Relaxed structures: monolayer Bi2Se3 on TaSe2

The learned potential PET-MAD placed the sheet on the contact. DFT then relaxed the sheet and the contact's outer planes.

The sheet on a slab of the contact (Bi18Se79Ta26), relaxed in r2SCAN+rVV10:
123
Lattice="12.3884 0 0 -6.1942 10.7287 0 0 0 34.1947" pbc="T T F"
Se 5.241 0.275 7.074
Se 8.577 1.1 7.074
Se -0.476 1.926 7.074
Se 2.859 2.751 7.074
Se 6.194 3.576 7.074
Se 9.53 4.402 7.074
Se 0.477 5.227 7.074
Se 3.812 6.052 7.074
Se 7.147 6.877 7.074
Se -1.906 7.703 7.074
Se 1.429 8.528 7.074
Se 4.765 9.353 7.074
Se -4.288 10.178 7.074
Ta 10.482 0.55 8.745
Ta 1.429 1.375 8.745
Ta 4.765 2.201 8.745
Ta 8.1 3.026 8.745
Ta -0.953 3.851 8.745
Ta 2.382 4.677 8.745
Ta 5.718 5.502 8.745
Ta -3.335 6.327 8.745
Ta 0 7.152 8.745
Ta 3.335 7.978 8.745
Ta 6.671 8.803 8.745
Ta -2.382 9.628 8.745
Ta 0.953 10.454 8.745
Se 5.241 0.275 10.406
Se 8.577 1.1 10.406
Se -0.476 1.926 10.406
Se 2.859 2.751 10.406
Se 6.194 3.576 10.406
Se 9.53 4.402 10.406
Se 0.477 5.227 10.406
Se 3.812 6.052 10.406
Se 7.147 6.877 10.406
Se -1.906 7.703 10.406
Se 1.429 8.528 10.406
Se 4.765 9.353 10.406
Se -4.288 10.178 10.406
Se 12.357 0.023 13.511
Se 3.365 0.853 13.468
Se 6.644 1.659 13.466
Se 9.953 2.506 13.483
Se 0.936 3.309 13.548
Se 4.29 4.109 13.473
Se 7.612 4.957 13.537
Se -1.444 5.784 13.541
Se 1.874 6.564 13.534
Se 5.286 7.42 13.535
Se -3.761 8.253 13.506
Se 2.835 9.845 13.532
Se -0.473 9.078 13.557
Ta 10.397 0.606 15.135
Ta 1.521 1.338 15.159
Ta 4.79 2.223 15.199
Ta 8.012 2.981 15.187
Ta -0.988 3.827 15.178
Ta 2.49 4.639 15.194
Ta 5.661 5.423 15.199
Ta -3.383 6.306 15.199
Ta -0.025 7.165 15.206
Ta 3.359 7.869 15.171
Ta 6.771 8.85 15.156
Ta -2.422 9.729 15.187
Ta 0.926 10.56 15.182
Se 12.341 0.031 16.765
Se 9.959 2.47 16.842
Se 0.924 3.293 16.803
Se 5.301 7.445 16.811
Se -0.473 9.091 16.84
Se 2.862 9.849 16.784
Se 3.335 0.859 16.897
Se 6.653 1.646 16.922
Se 4.286 4.112 16.934
Se 7.616 4.949 16.865
Se -1.446 5.767 16.859
Se 1.895 6.572 16.858
Se -3.78 8.274 16.858
Se 0.096 6.91 20.143
Se 2.184 3.324 20.156
Se 6.293 3.339 20.153
Se 10.439 3.35 20.172
Se 4.209 6.899 20.156
Se 8.352 6.89 20.156
Se -1.958 10.47 20.158
Se 2.151 10.506 20.164
Se 6.299 10.47 20.186
Bi 2.176 0.941 21.727
Bi 6.293 0.951 21.72
Bi 10.422 0.952 21.734
Bi 0.109 4.53 21.716
Bi 4.227 4.52 21.716
Bi 8.357 4.527 21.722
Bi -1.964 8.091 21.71
Bi 2.154 8.099 21.71
Bi 6.288 8.087 21.726
Se 0.103 2.142 23.656
Se 4.223 2.142 23.673
Se 8.356 2.132 23.666
Se -1.958 5.709 23.66
Se 2.17 5.728 23.664
Se 6.299 5.709 23.673
Se -4.033 9.283 23.657
Se 0.091 9.291 23.659
Se 4.227 9.291 23.654
Bi 2.165 3.332 25.605
Bi 6.293 3.33 25.609
Bi 10.424 3.331 25.607
Bi 0.099 6.907 25.606
Bi 4.228 6.906 25.606
Bi 8.359 6.905 25.607
Bi -1.966 10.481 25.605
Bi 2.161 10.482 25.605
Bi 6.294 10.482 25.602
Se 2.16 0.949 27.159
Se 6.292 0.941 27.163
Se 10.422 0.942 27.159
Se 0.096 4.524 27.163
Se 4.228 4.525 27.164
Se 8.36 4.52 27.164
Se -1.965 8.1 27.164
Se 2.166 8.097 27.163
Se 6.298 8.102 27.161

The sheet on a slab of the contact (Bi6Se25Ta8), relaxed in r2SCAN+rVV10:
39
Lattice="0 7.1525 0 -6.1942 -3.5762 0 0 0 33.9623" pbc="T T F"
Se -5.162 -1.788 7.044
Se -2.065 0 7.044
Se -5.162 1.788 7.044
Se -2.065 3.576 7.044
Ta -4.13 0 8.673
Ta -1.032 1.788 8.673
Ta -4.13 3.576 8.673
Ta -1.032 5.364 8.673
Se -5.162 -1.788 10.289
Se -2.065 0 10.289
Se -5.162 1.788 10.289
Se -2.065 3.576 10.289
Se -3.112 -1.77 13.353
Se -6.176 -0.002 13.351
Se -3.113 1.762 13.353
Se 0 7.15 13.424
Ta -4.137 -0.005 14.995
Ta -1.084 1.87 14.989
Ta -4.026 3.574 14.992
Ta -1.085 5.278 14.99
Se -6.182 3.577 16.542
Se -3.109 -1.769 16.646
Se -6.185 0 16.636
Se -3.111 1.757 16.64
Se -4.884 -0.235 19.964
Se -0.788 -0.239 19.964
Se -2.829 3.342 19.955
Bi -4.896 -2.62 21.515
Bi -2.832 0.954 21.527
Bi -0.774 4.534 21.52
Se -2.837 -1.433 23.456
Se -0.764 2.148 23.466
Se -4.904 2.151 23.467
Bi -4.903 -0.235 25.407
Bi -0.768 -0.235 25.405
Bi -2.836 3.336 25.407
Se -4.901 -2.622 26.962
Se -2.836 0.957 26.964
Se -0.77 4.531 26.962
